Relaxed structures from a DFT study of atomic Cl adsorbed on bare rutile GeO2(110)

They can include metastable forms and reference structures, such as a clean host or a free molecule. Learned potentials proposed many of the starting structures, and made any amorphous part.

A slab (ClGe48O96, net moment 1 μB), relaxed in r2SCAN+rVV10 with the first 72 atoms held:
145
Lattice="10.6193 0 0 3.3333 10.0826 0 0 0 29" pbc="T T F"
O 6.471 0.84 5
O 8.796 2.521 5
O 11.121 4.201 5
O 2.828 5.881 5
O 5.153 7.562 5
O 7.479 9.242 5
Ge 5.308 0 6.067
Ge 7.633 1.681 6.067
Ge 9.959 3.361 6.067
Ge 12.284 5.041 6.067
Ge 3.99 6.722 6.067
Ge 6.316 8.402 6.067
O 8.778 0.096 6.162
O 4.163 1.584 6.163
O 11.103 1.776 6.162
O 6.489 3.264 6.163
O 2.809 3.457 6.162
O 8.814 4.944 6.163
O 5.135 5.137 6.162
O 11.139 6.625 6.163
O 7.46 6.818 6.162
O 2.846 8.305 6.163
O 9.786 8.498 6.162
O 5.171 9.986 6.163
Ge 10.618 0 6.459
Ge 2.324 1.68 6.459
Ge 4.649 3.361 6.459
Ge 6.975 5.041 6.459
Ge 9.3 6.722 6.459
Ge 11.626 8.402 6.459
O 6.47 0.84 7.44
O 8.796 2.52 7.44
O 11.121 4.2 7.44
O 2.827 5.881 7.44
O 5.153 7.561 7.44
O 7.478 9.242 7.44
O 10.617 0 8.256
O 2.323 1.68 8.256
O 4.649 3.361 8.256
O 6.974 5.041 8.256
O 9.299 6.722 8.256
O 11.625 8.402 8.256
Ge 6.47 0.84 9.282
Ge 8.795 2.52 9.282
Ge 11.121 4.2 9.282
Ge 2.827 5.881 9.282
Ge 5.152 7.561 9.282
Ge 7.478 9.242 9.282
O 8.347 0.692 9.391
O 4.593 0.988 9.39
O 10.672 2.372 9.391
O 6.918 2.668 9.39
O 2.378 4.053 9.391
O 9.244 4.349 9.39
O 4.704 5.733 9.391
O 11.569 6.029 9.39
O 7.029 7.413 9.391
O 3.276 7.71 9.39
O 9.355 9.094 9.391
O 5.601 9.39 9.39
Ge 1.161 0.84 9.512
Ge 3.486 2.52 9.512
Ge 5.811 4.201 9.512
Ge 8.137 5.881 9.512
Ge 10.462 7.562 9.512
Ge 12.788 9.242 9.512
O 10.617 -0.001 10.677
O 2.323 1.68 10.677
O 4.649 3.36 10.677
O 6.974 5.041 10.677
O 9.3 6.721 10.677
O 11.625 8.402 10.677
O 2.835 5.875 11.247
O 7.482 9.232 11.247
O 6.493 0.836 11.25
O 8.804 2.509 11.268
O 11.117 4.177 11.25
O 5.16 7.551 11.252
Ge 5.314 -0.001 12.395
Ge 12.282 5.034 12.395
Ge 3.996 6.713 12.416
Ge 6.321 8.393 12.416
O 4.204 1.529 12.504
Ge 7.65 1.687 12.456
O 6.525 3.213 12.529
Ge 9.946 3.346 12.456
O 2.779 3.504 12.546
O 8.85 4.893 12.529
O 11.178 6.569 12.504
O 2.891 8.248 12.52
O 9.75 8.542 12.546
O 5.21 9.924 12.52
O 8.752 0.135 12.565
Ge 2.335 1.672 12.623
O 11.074 1.813 12.565
Ge 4.656 3.352 12.643
Ge 6.981 5.031 12.65
O 5.102 5.184 12.551
Ge 9.305 6.712 12.643
O 7.426 6.864 12.551
Ge 11.629 8.388 12.622
Ge 3.339 10.071 12.634
O 6.435 0.844 13.65
O 8.785 2.535 13.728
O 11.128 4.235 13.651
O 2.828 5.891 13.671
O 5.151 7.564 13.676
O 7.468 9.245 13.671
O 2.393 1.63 14.46
O 4.674 3.332 14.49
O 6.991 5.017 14.497
O 9.319 6.688 14.49
O 11.65 8.319 14.46
O 3.378 10.018 14.501
Ge 6.471 0.809 15.438
Ge 11.15 4.19 15.438
O 8.303 0.646 15.541
O 10.729 2.4 15.542
Ge 2.842 5.877 15.466
Ge 5.164 7.545 15.469
Ge 7.477 9.226 15.466
Ge 8.84 2.459 15.641
O 2.369 4.093 15.728
O 9.32 9.116 15.728
Ge 1.203 0.875 15.769
O 4.637 0.908 15.788
O 6.961 2.553 15.79
O 9.341 4.272 15.79
O 4.676 5.777 15.762
O 11.631 5.963 15.787
O 6.996 7.454 15.762
O 3.329 7.67 15.808
Ge 12.74 9.212 15.769
O 5.622 9.327 15.808
Ge 3.515 2.513 15.862
Ge 5.843 4.158 15.861
Ge 8.167 5.837 15.861
Ge 10.46 7.531 15.862
O 10.567 0.068 16.928
O 2.32 1.683 16.906
O 4.661 3.357 16.936
O 7.002 5.002 16.931
O 9.299 6.709 16.936
O 11.623 8.405 16.906
Cl 9.216 1.937 17.898
